Relaxed crystal structures

Nb3Co2Si (Fd-3m), relaxed in r2SCAN:
{"group": "Fd-3m", "origin": 2, "cell": {"a": 11.142}, "sites": [["Nb", "48f", 0.4234, 0.125, 0.125], ["Co", "32e", 0.2057, 0.2057, 0.2057], ["Si", "16c", 0, 0, 0]]}

Sc2Co3Si (P63/mmc), relaxed in r2SCAN:
{"group": "P6_3/mmc", "cell": {"a": 4.911, "c": 7.949}, "sites": [["Sc", "4f", "1/3", "2/3", 0.5668], ["Co", "6h", 0.1718, 0.3436, 0.25], ["Si", "2a", 0, 0, 0]]}

Sc3Ni2Si (Fd-3m), relaxed in r2SCAN:
{"group": "Fd-3m", "origin": 2, "cell": {"a": 11.567}, "sites": [["Sc", "48f", 0.4228, 0.125, 0.125], ["Ni", "32e", 0.207, 0.207, 0.207], ["Si", "16c", 0, 0, 0]]}

Sc3Ga2Si (Cmcm), relaxed in r2SCAN:
{"group": "Cmcm", "cell": {"a": 4.033, "b": 10.066, "c": 11.419}, "sites": [["Sc", "4c", 0, 0.1442, 0.25], ["Sc", "8f", 0, 0.1355, 0.5875], ["Si", "4c", 0, 0.4257, 0.25], ["Ga", "8f", 0, 0.4168, 0.5831]]}

Y3Sn2Si (Cmcm), relaxed in r2SCAN:
{"group": "Cmcm", "cell": {"a": 4.431, "b": 11.152, "c": 12.42}, "sites": [["Y", "4c", 0, 0.1536, 0.25], ["Y", "8f", 0, 0.1285, 0.5944], ["Si", "4c", 0, 0.4242, 0.25], ["Sn", "8f", 0, 0.4057, 0.5839]]}

Y3SiBi2 (Cmcm), relaxed in r2SCAN:
{"group": "Cmcm", "cell": {"a": 4.459, "b": 35.977, "c": 4.243}, "sites": [["Y", "4c", 0, 0.0375, 0.25], ["Y", "4c", 0, 0.2086, 0.25], ["Y", "4c", 0, 0.3877, 0.25], ["Bi", "4c", 0, 0.1215, 0.25], ["Bi", "4c", 0, 0.2969, 0.25], ["Si", "4c", 0, 0.4755, 0.25]]}

La3SiBi2 (C2/m), relaxed in r2SCAN:
{"group": "C2/m", "cell": {"a": 37.498, "b": 4.57, "c": 4.715, "beta": 92.77}, "sites": [["La", "4i", 0.0339, 0, 0.1933], ["La", "4i", 0.2067, 0, 0.2345], ["La", "4i", 0.3863, 0, 0.3004], ["Bi", "4i", 0.1189, 0, 0.2031], ["Bi", "4i", 0.296, 0, 0.2671], ["Si", "4i", 0.4739, 0, 0.3432]]}

La3SiBi2 (Cmcm), relaxed in r2SCAN:
{"group": "Cmcm", "cell": {"a": 4.719, "b": 38.302, "c": 4.5}, "sites": [["La", "4c", 0, 0.0376, 0.25], ["La", "4c", 0, 0.2078, 0.25], ["La", "4c", 0, 0.3813, 0.25], ["Bi", "4c", 0, 0.1211, 0.25], ["Bi", "4c", 0, 0.2949, 0.25], ["Si", "4c", 0, 0.4807, 0.25]]}

La3SiBi2 (C2/m), relaxed in r2SCAN:
{"group": "C2/m", "cell": {"a": 7.96, "b": 13.798, "c": 8.02, "beta": 109.38}, "sites": [["Si", "4g", 0, 0.1676, 0], ["Bi", "2b", 0, 0.5, 0], ["Bi", "2c", 0, 0, 0.5], ["Bi", "4h", 0, 0.6608, 0.5], ["La", "4i", 0.2323, 0, 0.2331], ["La", "8j", 0.2517, 0.3272, 0.2369]]}

Ac3SiBi2 (C2/m), relaxed in r2SCAN:
{"group": "C2/m", "cell": {"a": 38.927, "b": 4.739, "c": 4.895, "beta": 92.58}, "sites": [["Ac", "4i", 0.0354, 0, 0.2077], ["Ac", "4i", 0.2071, 0, 0.2358], ["Ac", "4i", 0.3863, 0, 0.297], ["Bi", "4i", 0.1196, 0, 0.2064], ["Bi", "4i", 0.296, 0, 0.2661], ["Si", "4i", 0.4744, 0, 0.3455]]}
